Relaxed structures from a DFT study of randomly placed Al atoms on Ni sites in Ni2Al3 (P-3m1); 6.0 per 100 lattice sites, or 15% of the Ni sites

They can include metastable forms, forms that only their symmetry keeps from distorting, and reference structures, such as a clean host or a free molecule. Many lattices were held, and may come from another functional. Learned potentials proposed many of the starting structures, and made any amorphous part.

A periodic cell (132 Al and 68 Ni atoms), relaxed in PBEsol with the lattice free:
200
Lattice="-6.0653 10.5491 4.8948 12.2321 7.0756 0.034 -2.059 3.5015 -14.6984" pbc="T T T"
Al -2.054 3.513 -14.668
Ni 1.996 5.859 -14.017
Ni 8.143 9.409 -13.946
Al -0.006 4.619 -13.019
Al 1.845 8.104 -13.049
Al 8.096 11.726 -12.953
Al 6.313 8.135 -12.905
Al 4.076 11.899 -12.907
Al -2.033 5.706 -11.682
Al 1.999 5.732 -11.662
Al -4.225 9.439 -11.693
Al 0.018 9.561 -11.624
Al 8.173 9.425 -11.474
Al 6.093 12.867 -11.477
Al 2.057 12.964 -11.478
Al 4.366 9.553 -11.447
Al -2.052 8.258 -10.543
Al 2.159 8.302 -10.536
Ni 6.196 8.253 -10.485
Ni -4.064 11.613 -10.47
Ni 0.046 11.769 -10.495
Ni 4.104 11.76 -10.475
Ni -2.039 15.174 -10.493
Ni 2.07 15.273 -10.487
Ni 4.045 18.824 -10.485
Ni -0.022 4.724 -10.423
Ni 8.257 11.745 -10.431
Ni 6.147 15.348 -10.437
Al 7.976 14.003 -9.953
Al 0.052 7.019 -9.86
Al 10.196 10.407 -9.858
Al 5.986 17.704 -9.86
Al -4.072 14.043 -9.819
Al 0.031 14.106 -9.783
Al 4.094 14.116 -9.81
Al 2.058 17.619 -9.828
Al 4.322 7.049 -9.733
Al 6.145 10.585 -9.7
Al -1.933 10.734 -9.725
Al 2.047 10.729 -9.641
Ni -0.012 9.314 -9.175
Al -2.081 5.783 -9.103
Al 2.12 5.772 -9.079
Ni 3.985 9.347 -9.113
Al -4.12 9.388 -9.123
Ni -6.093 12.888 -9.079
Ni -2.02 12.96 -9.052
Ni 2.064 12.985 -9.071
Ni 0.03 16.444 -9.051
Ni 8.156 9.391 -9.027
Ni 6.086 12.904 -9.017
Ni 4.076 16.443 -9.042
Al 0.02 11.809 -8.066
Al -1.96 15.244 -8.068
Al 2.074 15.316 -8.062
Al 4.063 18.772 -8.055
Al -0.029 4.439 -7.981
Al 2.008 8.33 -7.953
Al 6.213 8.258 -8.048
Al 8.022 11.647 -7.984
Al 4.11 11.822 -8.04
Al -4.082 11.883 -8.041
Al 5.957 15.204 -7.997
Al -1.993 8.205 -7.937
Al 6.202 5.922 -6.74
Al 4.177 9.459 -6.744
Al 2.07 12.979 -6.732
Al -0.01 2.224 -6.585
Al 1.813 5.894 -6.569
Al -0.097 9.414 -6.639
Al 8.245 9.401 -6.577
Al -6.149 12.816 -6.634
Al -2.041 12.862 -6.639
Al 6.164 12.94 -6.568
Al 0.059 16.431 -6.612
Al 4.072 16.46 -6.582
Al -2.047 5.804 -6.515
Al -4.113 9.36 -6.54
Al 4.046 4.563 -5.597
Ni -0.018 4.668 -5.597
Ni -2.044 8.188 -5.602
Ni 1.979 8.207 -5.609
Ni 10.243 8.251 -5.584
Ni -4.072 11.642 -5.648
Ni 0.007 11.776 -5.635
Ni 8.2 11.763 -5.587
Ni -2.137 15.315 -5.581
Ni 6.166 15.268 -5.594
Ni 4.112 18.714 -5.598
Ni 6.036 8.208 -5.494
Ni 4.011 11.68 -5.467
Ni 2.061 15.159 -5.532
Al 1.93 10.513 -5.308
Al 3.96 7.082 -5.245
Al -0.083 14.122 -5.16
Al -4.079 13.888 -5.058
Al 8.292 7.145 -4.997
Al 6.234 10.637 -5.005
Al 4.201 14.135 -5.008
Al -0.057 7.007 -4.852
Al -2.062 10.515 -4.905
Al 8.158 14.087 -4.852
Al 2.108 17.586 -4.896
Al 6.121 17.582 -4.855
Al 10.193 10.568 -4.828
Al 1.894 3.415 -4.731
Ni -0.059 2.304 -4.162
Ni 2.14 5.799 -4.212
Al 6.118 6.029 -4.221
Ni -4.083 9.345 -4.161
Ni -0.008 9.361 -4.217
Al 4.054 9.447 -4.173
Ni -6.083 12.84 -4.193
Ni -2.019 12.859 -4.221
Al 2.05 12.887 -4.191
Ni 0.127 16.367 -4.18
Ni -2.054 5.841 -4.149
Ni 8.168 9.424 -4.143
Ni 6.149 12.928 -4.147
Ni 4.125 16.419 -4.144
Al -0.114 11.631 -3.254
Al -0.082 4.666 -3.178
Al -2.157 8.137 -3.19
Al 1.907 8.118 -3.234
Al -4.145 11.632 -3.215
Al -1.774 15.066 -3.23
Al 4.122 18.749 -3.15
Al 10.186 8.235 -3.139
Al 8.157 11.768 -3.142
Al 6.144 15.255 -3.142
Al 2.184 15.383 -3.105
Al 4.016 4.643 -3.029
Al 6.32 8.393 -3.022
Al 4.301 11.891 -3.037
Al 1.968 5.763 -1.764
Al -0.232 9.269 -1.839
Al -2.209 12.711 -1.829
Al -0.012 2.348 -1.733
Al -2.047 5.855 -1.715
Al 6.145 5.901 -1.727
Al -4.075 9.36 -1.696
Al 8.289 9.513 -1.655
Al 4.207 16.451 -1.668
Al 4.221 9.51 -1.622
Al 2.206 13.036 -1.615
Al 6.246 12.988 -1.642
Ni 0.009 4.704 -0.759
Ni 4.142 4.747 -0.678
Ni -2.054 8.199 -0.704
Al 1.973 8.316 -0.698
Ni 10.254 8.287 -0.683
Ni -4.06 11.685 -0.702
Al 0.056 11.686 -0.698
Ni 8.191 11.77 -0.667
Ni 6.16 15.277 -0.664
Ni 6.139 8.176 -0.622
Ni 4.121 11.778 -0.65
Ni 1.997 15.329 -0.61
Al 2.029 3.511 -0.084
Al 8.284 7.146 -0.111
Al -2.022 3.519 0.021
Al 4.086 7.068 0.013
Al 6.173 10.609 0.026
Al -0.115 7.011 0.129
Al -2.117 10.499 0.146
Al 4.158 14.131 0.056
Al 8.175 14.107 0.08
Al 6.149 17.594 0.075
Al 0.157 14.066 0.345
Al 2.208 10.674 0.417
Ni 0.105 9.465 0.603
Ni -1.916 12.933 0.616
Ni 0.022 2.353 0.683
Ni -2.061 5.837 0.693
Ni 2.03 5.98 0.651
Ni -4.08 9.356 0.75
Ni 4.112 9.373 0.748
Al 6.191 5.823 0.769
Ni 8.165 9.415 0.772
Ni 6.158 12.937 0.77
Ni 2.123 12.953 0.798
Ni 4.117 16.447 0.767
Al 0.022 4.668 1.596
Al -2.05 8.256 1.731
Al -4.109 11.682 1.732
Al 2.085 8.319 1.835
Al 8.117 11.713 1.76
Al 4.231 11.81 1.792
Al 2.276 15.248 1.847
Al 6.153 15.269 1.769
Al 0.033 11.721 1.868
Al -4.076 9.395 3.189
Al 0.007 9.376 3.192
Al -2.05 12.818 3.16
Al 2.128 12.874 3.229
Al 6.16 12.968 3.226
Al 4.203 16.504 3.223
Ni -4.03 11.718 4.158
Ni 2.004 15.313 4.276
Al 0.041 13.937 4.737

A periodic cell (132 Al and 68 Ni atoms), relaxed in PBEsol with the lattice free:
200
Lattice="4.0547 -7.0552 9.7909 -12.1884 -7.053 0.0116 6.1032 -10.5788 -9.7969" pbc="T T T"
Al 5.984 -10.637 -9.765
Al -1.946 -15.335 -9.189
Ni 4.009 -11.713 -9.08
Al 2.105 -12.975 -8.077
Al 4.058 -9.405 -8.085
Al -4.345 -16.731 -7.839
Al -1.938 -12.659 -7.827
Al 2.179 -15.463 -6.808
Al 0.233 -11.544 -6.787
Al -2.189 -15.374 -6.718
Al 4.106 -11.716 -6.746
Al -3.993 -19.013 -6.589
Al -6.204 -15.161 -6.596
Al 0.031 -14.112 -6.05
Ni -6.152 -12.879 -5.573
Ni 6.089 -12.865 -5.576
Ni 4.121 -9.442 -5.585
Al -0.05 -9.245 -5.58
Ni -3.915 -16.372 -5.499
Ni 0.038 -16.423 -5.55
Ni -1.961 -12.944 -5.464
Ni 2.057 -12.912 -5.512
Al 4.166 -14.178 -5.221
Al -5.905 -17.536 -5.135
Al -2.009 -17.754 -4.982
Al -4.166 -14.025 -4.955
Al 2.109 -10.52 -4.988
Al -2.205 -10.583 -4.881
Al 4.047 -7.026 -4.853
Al 0.013 -6.852 -4.72
Al 1.889 -15.163 -4.284
Ni -1.929 -8.269 -4.265
Ni 1.947 -8.26 -4.259
Ni -4.027 -18.823 -4.151
Ni 0.013 -18.826 -4.181
Ni -6.08 -15.268 -4.172
Ni 6.084 -15.291 -4.199
Al -1.838 -15.15 -4.235
Al -0.008 -12.063 -4.231
Al 4.22 -11.758 -4.21
Ni -8.144 -11.743 -4.157
Ni -4.131 -11.748 -4.146
Al -2.019 -20.024 -3.241
Al 4.155 -16.483 -3.163
Al -6.133 -12.929 -3.155
Al -8.129 -9.408 -3.18
Al -4.148 -9.421 -3.186
Al 2.076 -5.807 -3.183
Al 0.023 -16.562 -3.1
Al -4.149 -16.506 -3.13
Al 6.286 -13.06 -3.128
Al 4.159 -9.274 -3.143
Al 2.166 -12.883 -2.999
Al -2.273 -12.839 -3.02
Al 0.057 -9.421 -3.015
Al -2.084 -8.308 -1.897
Al 2.123 -8.174 -1.867
Al -2.277 -22.463 -1.841
Al 4.147 -18.771 -1.752
Al -0.018 -18.69 -1.785
Al 0.143 -4.535 -1.773
Al -4.079 -18.771 -1.704
Al 6.097 -15.301 -1.698
Al -6.024 -15.238 -1.691
Al -8.103 -11.723 -1.718
Al -4.183 -11.696 -1.679
Al -6.132 -8.298 -1.715
Al -2.042 -15.3 -1.622
Al 2.03 -15.305 -1.644
Al -0.029 -11.861 -1.626
Al 4.194 -11.71 -1.625
Ni 4.043 -16.454 -0.755
Ni -4.05 -16.462 -0.712
Ni -0.014 -16.467 -0.695
Ni 8.084 -16.463 -0.716
Ni -2.036 -12.997 -0.686
Ni 2.033 -12.979 -0.685
Ni -6.055 -12.905 -0.714
Ni 6.123 -12.922 -0.712
Ni -8.133 -9.466 -0.723
Ni -3.976 -9.362 -0.673
Ni 3.992 -9.357 -0.672
Ni 2.088 -5.911 -0.708
Ni -6.203 -5.821 -0.673
Al -2.098 -5.788 -0.71
Ni 0.023 -2.329 -0.714
Al -1.793 -20.167 -0.596
Al 1.871 -20.058 -0.614
Ni -0.013 -9.356 -0.589
Al 0.082 -6.984 -0.348
Al 2.031 -10.703 -0.157
Al -8.002 -14.043 -0.121
Al -2.043 -10.741 -0.099
Al -4.262 -7.079 -0.082
Al -6.075 -17.605 0.012
Al 6.058 -17.62 0.007
Al -4.072 -14.11 0.039
Al 4.085 -14.073 -0.031
Al -10.148 -10.579 0.04
Al -6.098 -10.6 0.017
Al -8.09 -7.259 -0.023
Al -2.048 -17.559 0.116
Al 2.017 -17.5 0.106
Al -0.012 -14.125 0.1
Al 8.041 -14.143 0.113
Al -5.884 -3.505 0.072
Al -1.993 -3.37 0.087
Ni -3.921 -4.799 0.63
Ni -1.992 -22.334 0.666
Ni 0.011 -18.861 0.684
Ni -4.05 -18.812 0.693
Ni 3.978 -18.832 0.657
Ni -6.094 -15.284 0.724
Ni 6.065 -15.285 0.727
Ni 2.024 -15.218 0.742
Ni -8.128 -11.77 0.712
Ni -4.065 -11.775 0.723
Ni 0.006 -11.781 0.747
Ni 4.072 -11.73 0.74
Ni -6.096 -8.294 0.75
Al -1.994 -8.283 0.676
Al 2.058 -8.263 0.68
Ni -10.184 -8.173 0.702
Ni -0.037 -4.735 0.664
Ni -2.047 -15.263 0.763
Al -0.065 -21.142 1.314
Al 4.047 -16.297 1.616
Al -4.088 -16.426 1.737
Al -0.055 -16.444 1.734
Al -6.101 -12.94 1.714
Al -2.046 -12.944 1.741
Al 2.065 -12.853 1.726
Al 6.054 -12.858 1.71
Al -8.107 -9.485 1.714
Al 2.074 -5.772 1.73
Al 0.023 -2.351 1.716
Al 0.037 -9.636 1.845
Al -4.174 -9.538 1.762
Al 4.223 -9.482 1.775
Al -6.01 -6.031 1.783
Al -2.266 -19.802 1.895
Al -1.827 -5.876 1.856
Al 1.828 -15.141 3.117
Al 6.249 -15.13 3.12
Al -4.205 -18.715 3.231
Al -0.109 -18.741 3.213
Al -2.07 -15.269 3.2
Al -6.081 -15.249 3.202
Al -0.024 -11.882 3.218
Al -8.094 -11.79 3.178
Al -4.062 -11.834 3.165
Al 4.056 -11.756 3.21
Al -6.118 -8.332 3.191
Al 0.137 -4.671 3.179
Al -2.038 -8.317 3.27
Al 2.05 -8.225 3.259
Ni -4.096 -16.434 4.201
Ni -0.06 -16.432 4.176
Ni -2.047 -12.951 4.193
Ni -6.096 -12.95 4.161
Ni 2.017 -12.923 4.172
Ni 6.083 -12.903 4.186
Ni -8.117 -9.474 4.163
Ni -4.066 -9.475 4.153
Ni -0.012 -9.417 4.197
Ni 4.058 -9.395 4.185
Ni -2.097 -5.916 4.233
Ni 2.033 -5.891 4.155
Al -4.072 -7.182 4.797
Al -6.116 -17.593 4.94
Al -2.092 -17.611 4.908
Al -4.068 -14.116 4.916
Al -0.01 -14.122 4.936
Al -6.098 -10.618 4.862
Al -2.025 -10.619 4.925
Al 2.013 -10.565 4.857
Al -0.016 -7.063 4.858
Al 4.049 -7.058 4.873
Al 2.042 -3.571 4.92
Ni -6.108 -15.26 5.636
Ni -2.044 -15.292 5.634
Ni -8.137 -11.78 5.599
Ni -4.079 -11.768 5.553
Ni -0.01 -11.764 5.617
Ni 4.05 -11.66 5.637
Ni -2.043 -8.243 5.648
Ni 2.01 -8.226 5.624
Al -6.142 -12.959 6.533
Al 2.006 -12.847 6.525
Al -4.06 -9.403 6.535
Al -1.978 -13.032 6.589
Al 0.024 -9.366 6.595
Al 4.006 -9.321 6.596
Al 1.903 -5.948 6.57
Al -3.951 -11.841 7.841
Al -0.169 -11.63 7.995
Al -6.111 -15.407 8.053
Al 2.008 -8.216 8.071
Ni 0.015 -9.375 9.069
Al -6.155 -12.702 9.167

A periodic cell (132 Al and 68 Ni atoms), relaxed in PBEsol with the lattice free:
200
Lattice="4.0671 -7.042 9.7909 10.1608 -3.5213 -9.7883 10.1647 10.5646 4.898" pbc="T T T"
Al 10.144 -3.521 -9.735
Al 12.199 -2.374 -8.087
Al 10.174 -1.399 -6.664
Ni 8.136 -2.414 -5.633
Ni 12.178 -2.37 -5.594
Ni 14.18 1.168 -5.604
Al 16.121 0.036 -5.004
Al 14.196 -3.561 -4.886
Al 8.015 -0.206 -4.885
Al 10.164 -3.531 -4.837
Al 12.303 -0.1 -4.732
Al 14.22 3.34 -4.554
Ni 12.173 -4.706 -4.176
Ni 6.028 -1.212 -4.201
Ni 10.154 -1.082 -4.237
Ni 12.092 2.345 -4.242
Ni 16.314 2.412 -4.163
Ni 18.215 5.819 -4.237
Ni 14.263 -1.225 -4.145
Al 10.143 -5.878 -3.188
Al 14.144 -5.905 -3.188
Al 8.151 -2.408 -3.18
Al 12.2 -2.405 -3.17
Al 20.342 4.735 -3.162
Al 16.088 -2.448 -3.108
Al 14.302 1.065 -3.132
Al 18.27 1.356 -3.084
Al 10.272 1.099 -3.037
Al 16.418 4.667 -2.979
Al 6.119 -1.284 -1.857
Al 8.154 -4.716 -1.715
Al 12.134 -4.722 -1.747
Al 10.152 -1.244 -1.73
Al 14.16 -1.159 -1.703
Al 18.254 -1.031 -1.662
Al 8.106 2.165 -1.696
Al 12.281 2.312 -1.699
Al 16.211 2.351 -1.664
Al 18.367 5.914 -1.702
Al 14.254 5.917 -1.586
Ni 10.162 -5.871 -0.725
Ni 14.296 -5.829 -0.698
Ni 16.19 -2.395 -0.704
Ni 8.07 -2.328 -0.676
Ni 12.121 -2.331 -0.75
Ni 6.102 1.022 -0.67
Ni 10.2 1.189 -0.721
Ni 14.233 1.171 -0.718
Ni 18.299 1.203 -0.71
Ni 12.225 4.71 -0.699
Ni 16.255 4.709 -0.657
Ni 20.327 4.709 -0.715
Ni 4.152 -2.325 -0.65
Al 14.086 -3.471 -0.196
Al 3.944 0.028 -0.176
Al 12.188 -7.036 -0.062
Al 6.115 -3.666 -0.058
Al 8.241 0.02 -0.066
Al 5.984 3.342 -0.066
Al 10.147 -3.544 -0.009
Al 12.211 -0.016 -0.014
Al 16.261 0.034 -0.02
Al 18.302 3.555 -0.035
Al 12.21 7.069 0.034
Al 10.316 3.456 0.088
Al 14.258 3.526 0.052
Al 16.265 7.034 0.057
Al 16.266 -4.671 0.646
Ni 14.21 -8.228 0.706
Ni 8.137 -4.709 0.722
Ni 12.189 -4.709 0.665
Al 6.076 -1.192 0.662
Ni 10.165 -1.183 0.709
Ni 14.234 -1.178 0.711
Ni 18.305 -1.164 0.688
Ni 2.017 -1.126 0.728
Ni 4.026 2.289 0.731
Ni 12.262 2.32 0.718
Ni 8.135 2.449 0.658
Ni 16.294 2.363 0.73
Ni 20.322 2.377 0.722
Ni 10.09 5.819 0.674
Ni 18.301 5.874 0.728
Ni 14.223 5.879 0.774
Al 10.214 1.129 1.635
Al 12.18 -9.364 1.703
Al 14.079 -5.995 1.653
Al 10.107 -5.893 1.71
Al 8.222 -2.462 1.737
Al 12.206 -2.356 1.652
Al 16.234 -2.176 1.656
Al 20.379 -2.135 1.692
Al 14.339 1.161 1.685
Al 18.309 1.313 1.704
Al 22.341 1.256 1.722
Al 12.229 4.732 1.663
Al 16.316 4.683 1.737
Al 14.171 8.25 1.728
Al 3.925 -2.412 1.776
Al 6.026 1.249 1.763
Al 8.241 4.658 1.881
Al 12.056 -4.642 3.009
Al 18.312 -0.982 3.01
Al 8.06 2.319 3.035
Al 10.193 -1.297 3.102
Al 14.063 -1.094 3.125
Al 12.379 2.285 3.065
Al 14.385 5.945 3.145
Al 10.186 -8.229 3.183
Al 16.379 -4.774 3.158
Al 8.105 -4.748 3.186
Al 6.04 -1.213 3.229
Al 1.998 -1.148 3.194
Al 3.992 2.224 3.228
Al 16.26 2.38 3.18
Al 20.341 2.394 3.177
Al 6.1 5.754 3.233
Al 10.118 5.989 3.152
Al 12.156 9.402 3.173
Ni 8.055 -2.387 4.124
Ni 6.104 -5.867 4.183
Al 14.225 -5.927 4.197
Ni 4.051 -2.356 4.171
Ni 12.176 -2.433 4.188
Al 20.358 -2.358 4.243
Al 16.294 -2.324 4.197
Ni 18.316 1.1 4.25
Ni 6.158 1.191 4.23
Al 10.205 1.188 4.208
Ni 14.212 1.197 4.161
Ni 22.418 1.222 4.163
Al 12.234 4.717 4.228
Ni 16.284 4.651 4.177
Ni 10.168 8.229 4.166
Ni 10.229 -5.827 4.252
Ni 8.123 4.58 4.28
Al 10.004 -3.447 4.781
Al 18.313 3.531 4.846
Al 8.116 -7.045 4.854
Al 6.062 -3.554 4.914
Al 8.029 -0.186 4.888
Al 16.184 0.201 4.902
Al 20.46 0.198 4.873
Al 12.341 -0.032 4.994
Al 14.344 3.482 5.039
Al 8.283 6.984 5.001
Al 12.218 7.199 4.959
Al 14.179 -3.46 5.058
Al 10.153 3.628 5.241
Ni 10.192 -1.048 5.517
Ni 12.155 2.388 5.518
Ni 4.046 -4.679 5.61
Ni 8.11 -4.7 5.631
Al 12.058 -4.738 5.575
Ni 6.04 -1.223 5.6
Ni 14.36 -1.187 5.596
Al 18.329 -1.102 5.617
Al 8.025 2.318 5.596
Ni 16.322 2.398 5.646
Ni 20.325 2.409 5.636
Ni 14.158 5.837 5.563
Ni 10.291 5.894 5.607
Al 6.079 -5.883 6.603
Al 8.068 -2.418 6.581
Al 12.207 -2.206 6.571
Al 14.247 1.24 6.621
Al 16.299 4.703 6.624
Al 9.942 -5.99 6.679
Al 18.304 1.388 6.695
Al 16.217 -2.416 6.772
Al 10.297 1.183 6.769
Al 12.25 4.786 6.77
Al 6.04 -1.274 7.922
Al 10.058 -1.203 7.9
Al 4.065 -4.711 8.048
Al 14.373 -1.036 8.049
Al 8.05 -4.699 8.068
Al 12.273 2.435 8.086
Al 16.25 2.386 8.096
Al 10.186 5.925 8.096
Al 14.289 5.859 8.093
Ni 6.043 -5.891 9.047
Al 12.225 -2.368 9.113
Ni 10.203 1.123 9.115
Ni 14.283 1.221 9.054
Ni 18.307 1.181 9.09
Ni 12.212 4.712 9.113
Ni 8.13 -2.26 9.162
Al 8.098 0.142 9.353
Al 6.078 -3.646 9.677
Al 12.313 0.189 9.787
Al 10.175 3.579 9.762
Al 14.247 3.558 9.822
Al 12.191 7.057 9.759
Al 10.1 -1.119 10.475
Ni 12.206 2.429 10.522
Ni 16.264 2.355 10.511
Al 14.282 1.22 11.484
Al 8.139 -2.599 11.592
Al 12.389 2.477 12.923
